Relaxed structures: Pnma HfSi(110) on F-43m ScNiBi(110)

2 cells of HfSi(110) on 3 of ScNiBi(110), with [1-10] along [1-1-2]; the film is strained by +2.8% and −2.9% in the plane and +0.2% along its normal. The learned potential PET-MAD placed the film on the substrate, for up to three pairs of terminations. DFT then relaxed up to 6 Å on each side of the interface, with the rest of the substrate held and the rest of the film rigid, and the same atoms of each slab alone.

The interface (33 Bi, 28 Hf, 33 Ni, 33 Sc and 28 Si atoms), relaxed in r2SCAN+rVV10:
155
Lattice="4.3807 6.1952 0 -8.7614 6.1952 0 0 0 50.4" pbc="T T F"
Bi -4.38 3.163 7.691
Bi 0.001 3.163 7.691
Bi -4.38 9.358 7.691
Sc -0.003 0.108 7.997
Sc -4.384 6.303 7.997
Sc -0.003 6.303 7.997
Ni -2.189 1.647 8.068
Ni -6.57 7.842 8.068
Ni -2.19 7.842 8.068
Sc -2.188 3.093 10.015
Sc -6.569 9.289 10.015
Sc -2.188 9.289 10.015
Ni -4.38 4.637 10.058
Ni 0 4.637 10.058
Bi -6.574 6.178 10.095
Bi -2.193 6.178 10.095
Bi 2.188 6.178 10.095
Ni -4.38 10.832 10.058
Bi -4.381 3.099 12.248
Bi 0 3.099 12.248
Bi -4.381 9.294 12.248
Sc 0 0.001 12.261
Ni -2.189 1.552 12.266
Sc -4.381 6.196 12.261
Sc 0 6.196 12.261
Ni -6.57 7.748 12.266
Ni -2.189 7.748 12.266
Sc -2.19 3.098 14.432
Sc 2.19 3.098 14.432
Ni -4.381 4.646 14.432
Ni 0 4.646 14.432
Bi -6.571 6.195 14.432
Bi -2.19 6.195 14.432
Bi 2.19 6.195 14.432
Sc -2.19 9.293 14.432
Ni -4.381 10.842 14.432
Sc 0 0 16.622
Ni -2.19 1.549 16.622
Bi -4.381 3.098 16.622
Bi 0 3.098 16.622
Sc -4.381 6.195 16.622
Sc 0 6.195 16.622
Ni -6.571 7.744 16.622
Ni -2.19 7.744 16.622
Bi -4.381 9.293 16.622
Sc -2.19 3.098 18.812
Sc 2.19 3.098 18.812
Ni -4.381 4.646 18.812
Ni 0 4.646 18.812
Bi -6.571 6.195 18.812
Bi -2.19 6.195 18.812
Bi 2.19 6.195 18.812
Sc -2.19 9.293 18.812
Ni -4.381 10.842 18.812
Sc 0 0 21.003
Ni -2.19 1.549 21.003
Bi -4.381 3.098 21.003
Bi 0 3.098 21.003
Sc -4.381 6.195 21.003
Sc 0 6.195 21.003
Ni -6.571 7.744 21.003
Ni -2.19 7.744 21.003
Bi -4.381 9.293 21.003
Sc -2.19 3.098 23.193
Sc 2.19 3.098 23.193
Ni -4.381 4.646 23.193
Ni 0 4.646 23.193
Bi -6.571 6.195 23.193
Bi -2.19 6.195 23.193
Bi 2.19 6.195 23.193
Sc -2.19 9.293 23.193
Ni -4.381 10.842 23.193
Ni -2.199 1.563 25.373
Bi -4.351 3.114 25.368
Bi -0.033 3.099 25.358
Sc -8.734 6.217 25.371
Sc -4.416 6.209 25.4
Sc 0.006 6.203 25.374
Ni -6.568 7.756 25.404
Ni -2.185 7.768 25.354
Bi -4.372 9.312 25.365
Sc 2.121 3.146 27.486
Ni -0.044 4.648 27.498
Bi -2.245 6.218 27.517
Sc -2.081 9.341 27.492
Ni -4.357 10.925 27.471
Sc -2.249 3.083 27.644
Ni -4.383 4.646 27.61
Bi 2.278 6.227 27.569
Bi -6.594 6.245 27.71
Sc 0.035 6.415 29.402
Bi -4.341 9.288 29.397
Ni -2.228 7.742 29.72
Bi -0.018 3.198 29.781
Sc -4.323 6.123 29.941
Bi -4.416 3.162 30.01
Ni -6.552 7.754 29.951
Sc -4.412 12.308 30.428
Ni 2.133 7.588 30.996
Si -1.737 6.432 31.51
Si -6.186 9.453 31.481
Hf 0.901 5.37 32.054
Hf -3.494 8.535 32.058
Hf -1.958 3.796 32.341
Hf -6.295 6.96 32.528
Si -3.779 5.986 32.749
Si 0.607 2.838 32.872
Si 0.895 7.953 33.015
Si -3.463 11.094 33.005
Hf -5.193 3.912 33.538
Hf -0.835 0.799 33.572
Hf -1.378 6.999 34.124
Hf -5.755 10.076 34.072
Si 1.28 6.04 34.536
Si -3.066 9.148 34.546
Si -2.8 4.856 34.745
Si -7.191 7.983 34.822
Hf -0.24 3.969 35.222
Hf -4.583 7.073 35.206
Hf -2.974 2.378 35.709
Hf -7.361 5.484 35.695
Si -4.777 4.577 36.131
Si -0.414 1.472 36.156
Si -0.107 6.541 36.458
Si -4.489 9.63 36.45
Hf 2.562 5.552 36.858
Hf -1.818 8.663 36.864
Hf -2.402 5.52 37.383
Hf -6.782 8.618 37.383
Si 0.279 4.54 37.798
Si -4.102 7.637 37.798
Si -3.807 3.391 38.071
Si -8.187 6.489 38.071
Hf -1.24 2.501 38.518
Hf -5.621 5.599 38.518
Hf 0.403 7.099 39.042
Hf -3.978 10.196 39.042
Si 3 6.184 39.426
Si -1.381 9.281 39.426
Si -1.112 5.047 39.705
Si -5.492 8.145 39.705
Hf 1.578 4.079 40.138
Hf -2.803 7.176 40.138
Hf -3.404 4.114 40.602
Hf -7.784 7.212 40.602
Si -0.757 3.155 41.223
Si -5.138 6.253 41.223
Si -0.421 8.295 41.581
Si -4.802 11.392 41.581
Hf 2.09 7.252 41.667
Hf -2.291 10.349 41.667
Hf -0.6 5.731 42.17
Hf -4.981 8.828 42.17
Si 1.965 4.698 42.784
Si -2.416 7.796 42.784

The strained slab of Pnma HfSi(110) alone (28 Hf and 28 Si atoms), relaxed in r2SCAN+rVV10:
56
Lattice="4.3807 6.1952 0 -8.7614 6.1952 0 0 0 25.6" pbc="T T F"
Si -1.793 6.525 7.133
Si -6.174 9.623 7.133
Hf 0.78 5.48 7.744
Hf -3.6 8.578 7.744
Hf -1.909 3.972 8.24
Hf -6.289 7.069 8.24
Si 0.584 2.919 8.308
Si -3.797 6.017 8.308
Si 0.957 8.066 8.678
Si -3.424 11.164 8.678
Hf -0.782 0.908 9.3
Hf -5.162 4.005 9.3
Hf -1.38 7.11 9.76
Hf -5.76 10.208 9.76
Si 1.311 6.145 10.2
Si -3.07 9.242 10.2
Si -2.808 5.016 10.477
Si -7.189 8.113 10.477
Hf -0.209 4.088 10.88
Hf -4.589 7.185 10.88
Hf -2.955 2.499 11.377
Hf -7.335 5.596 11.377
Si -0.382 1.597 11.841
Si -4.762 4.695 11.841
Si -0.089 6.65 12.12
Si -4.47 9.748 12.12
Hf 2.583 5.672 12.529
Hf -1.798 8.77 12.529
Hf -2.379 5.634 13.06
Hf -6.76 8.732 13.06
Si 0.302 4.653 13.476
Si -4.079 7.751 13.476
Si -3.784 3.505 13.748
Si -8.165 6.602 13.748
Hf -1.218 2.615 14.195
Hf -5.598 5.712 14.195
Hf 0.426 7.212 14.719
Hf -3.955 10.31 14.719
Si 3.023 6.297 15.103
Si -1.358 9.395 15.103
Si -1.089 5.161 15.383
Si -5.47 8.259 15.383
Hf 1.601 4.192 15.816
Hf -2.78 7.29 15.816
Hf -3.381 4.228 16.279
Hf -7.761 7.325 16.279
Si -0.735 3.269 16.9
Si -5.115 6.366 16.9
Hf 2.113 7.365 17.344
Si -0.398 8.408 17.258
Hf -2.268 10.463 17.344
Si -4.779 11.506 17.258
Hf -0.577 5.844 17.848
Hf -4.958 8.942 17.848
Si 1.988 4.812 18.462
Si -2.393 7.909 18.462

The interface (33 Bi, 28 Hf, 33 Ni, 33 Sc and 28 Si atoms), relaxed in r2SCAN+rVV10:
155
Lattice="4.3807 6.1952 0 -8.7614 6.1952 0 0 0 48" pbc="T T F"
Bi -4.38 3.163 6.802
Bi 0.001 3.163 6.802
Bi -4.38 9.358 6.802
Sc -0.003 0.108 7.109
Sc -4.384 6.303 7.109
Sc -0.003 6.303 7.109
Ni -2.189 1.647 7.179
Ni -6.57 7.842 7.179
Ni -2.19 7.842 7.179
Sc -2.188 3.093 9.126
Sc -6.569 9.289 9.126
Sc -2.188 9.289 9.126
Ni -4.38 4.637 9.17
Ni 0 4.637 9.17
Bi -6.574 6.178 9.207
Bi -2.193 6.178 9.207
Bi 2.188 6.178 9.207
Ni -4.38 10.832 9.17
Sc 0 0.001 11.372
Ni -2.189 1.552 11.377
Bi -4.381 3.099 11.359
Bi 0 3.099 11.359
Sc -4.381 6.196 11.372
Sc 0 6.196 11.372
Ni -6.57 7.748 11.377
Ni -2.189 7.748 11.377
Bi -4.381 9.294 11.359
Sc -2.19 3.098 13.543
Sc 2.19 3.098 13.543
Ni -4.381 4.646 13.543
Ni 0 4.646 13.543
Bi -6.571 6.195 13.543
Bi -2.19 6.195 13.543
Bi 2.19 6.195 13.543
Sc -2.19 9.293 13.543
Ni -4.381 10.842 13.543
Sc 0 0 15.734
Ni -2.19 1.549 15.734
Bi -4.381 3.098 15.734
Bi 0 3.098 15.734
Sc -4.381 6.195 15.734
Sc 0 6.195 15.734
Ni -6.571 7.744 15.734
Ni -2.19 7.744 15.734
Bi -4.381 9.293 15.734
Sc -2.19 3.098 17.924
Sc 2.19 3.098 17.924
Ni -4.381 4.646 17.924
Ni 0 4.646 17.924
Bi -6.571 6.195 17.924
Bi -2.19 6.195 17.924
Bi 2.19 6.195 17.924
Sc -2.19 9.293 17.924
Ni -4.381 10.842 17.924
Sc 0 0 20.114
Ni -2.19 1.549 20.114
Bi -4.381 3.098 20.114
Bi 0 3.098 20.114
Sc -4.381 6.195 20.114
Sc 0 6.195 20.114
Ni -6.571 7.744 20.114
Ni -2.19 7.744 20.114
Bi -4.381 9.293 20.114
Sc -2.19 3.098 22.305
Sc 2.19 3.098 22.305
Ni -4.381 4.646 22.305
Ni 0 4.646 22.305
Bi -6.571 6.195 22.305
Bi -2.19 6.195 22.305
Bi 2.19 6.195 22.305
Sc -2.19 9.293 22.305
Ni -4.381 10.842 22.305
Bi 0.009 3.098 24.449
Ni -2.189 1.552 24.466
Sc -8.73 6.199 24.498
Sc -4.382 6.204 24.479
Sc -0.005 6.214 24.494
Ni -6.558 7.757 24.518
Ni -2.189 7.761 24.498
Bi -4.363 9.303 24.512
Bi -0.014 9.301 24.485
Sc -2.155 3.083 26.567
Ni -4.397 4.645 26.646
Ni -0.014 4.666 26.608
Ni -4.302 10.904 26.606
Sc 2.077 3.14 26.686
Bi -2.278 6.192 26.666
Bi 2.251 6.188 26.658
Bi -6.472 6.228 26.758
Sc -2.127 9.253 26.769
Sc -0.095 6.285 28.665
Bi -4.459 9.31 28.672
Bi -4.063 3.146 28.781
Bi -0.201 3.289 28.921
Sc -8.532 6.406 28.898
Ni 2.265 7.521 28.91
Ni -3.133 7.116 29.042
Ni -6.656 8.049 29.334
Sc -5.374 5.517 29.769
Hf 2.692 4.98 30.621
Hf -1.603 8.229 30.648
Si -3.218 10.514 30.844
Si 1.205 7.176 30.906
Si -2.863 5.919 30.959
Si 1.433 2.825 31.243
Hf -4.707 8.216 31.587
Hf -0.359 5.095 31.691
Hf -3.177 3.53 32.109
Hf -7.505 6.614 32.198
Si -0.621 2.525 32.439
Si -4.916 5.72 32.471
Si -4.673 10.765 32.836
Si -0.242 7.655 32.859
Hf 2.382 6.65 33.311
Hf -1.985 9.817 33.257
Hf -2.559 6.672 33.713
Hf 1.8 3.563 33.812
Si 0.089 5.686 34.22
Si -4.276 8.796 34.175
Si 0.363 1.472 34.498
Si -3.991 4.579 34.474
Hf -1.412 3.644 34.898
Hf -5.792 6.749 34.891
Hf 0.2 8.274 35.409
Hf -4.18 11.354 35.417
Si -5.995 4.267 35.847
Si -1.617 1.174 35.861
Si -1.311 6.202 36.14
Si -5.692 9.3 36.14
Hf 1.35 5.218 36.532
Hf -3.031 8.316 36.532
Hf 0.774 2.127 37.097
Hf -3.607 5.225 37.097
Si -0.958 4.255 37.498
Si -5.338 7.353 37.498
Si 3.742 6.211 37.739
Si -0.639 9.309 37.739
Hf -2.466 2.225 38.21
Hf -6.846 5.323 38.21
Hf -0.802 6.822 38.69
Hf -5.183 9.919 38.69
Si 1.786 5.895 39.081
Si -2.594 8.993 39.081
Si -2.279 4.818 39.605
Si -6.659 7.915 39.605
Hf 0.346 3.821 39.804
Hf -4.035 6.919 39.804
Hf -0.259 0.69 40.265
Hf -4.64 3.788 40.265
Si -1.93 2.826 40.905
Si -6.311 5.924 40.905
Si 2.576 4.857 41.138
Si -1.805 7.955 41.138
Hf 0.831 7.003 41.226
Hf -3.55 10.101 41.226

The strained slab of Pnma HfSi(110) alone (28 Hf and 28 Si atoms), relaxed in r2SCAN+rVV10:
56
Lattice="4.3807 6.1952 0 -8.7614 6.1952 0 0 0 24" pbc="T T F"
Hf 2.831 5.127 6.747
Hf -1.55 8.224 6.747
Si 1.057 7.33 6.822
Si -3.324 10.428 6.822
Si 1.482 2.94 7.06
Si -2.898 6.037 7.06
Hf -0.347 5.193 7.693
Hf -4.728 8.291 7.693
Hf -3.101 3.551 8.174
Hf -7.482 6.649 8.174
Si -0.53 2.607 8.355
Si -4.911 5.705 8.355
Si -0.196 7.705 8.895
Si -4.577 10.803 8.895
Hf 2.448 6.74 9.272
Hf -1.933 9.837 9.272
Hf 1.857 3.627 9.772
Hf -2.523 6.724 9.772
Si 0.143 5.745 10.224
Si -4.238 8.843 10.224
Si 0.424 1.543 10.488
Si -3.956 4.641 10.488
Hf -1.363 3.7 10.895
Hf -5.743 6.798 10.895
Hf 0.257 8.325 11.432
Hf -4.124 11.423 11.432
Si -1.562 1.226 11.855
Si -5.942 4.324 11.856
Si -1.261 6.256 12.15
Si -5.642 9.353 12.15
Hf 1.4 5.271 12.542
Hf -2.981 8.369 12.542
Hf 0.824 2.18 13.107
Hf -3.557 5.278 13.107
Si -0.907 4.309 13.508
Si -5.288 7.406 13.508
Si 3.792 6.264 13.748
Si -0.588 9.362 13.748
Hf -2.415 2.279 14.22
Hf -6.796 5.376 14.22
Hf -0.752 6.875 14.7
Hf -5.133 9.973 14.7
Si 1.837 5.948 15.09
Si -2.544 9.046 15.09
Si -2.228 4.871 15.614
Si -6.609 7.969 15.614
Hf 0.396 3.875 15.814
Hf -3.985 6.972 15.814
Hf -0.209 0.744 16.275
Hf -4.59 3.841 16.275
Si -1.88 2.88 16.915
Si -6.261 5.977 16.915
Si 2.626 4.91 17.148
Si -1.755 8.008 17.148
Hf 0.881 7.056 17.236
Hf -3.5 10.154 17.236
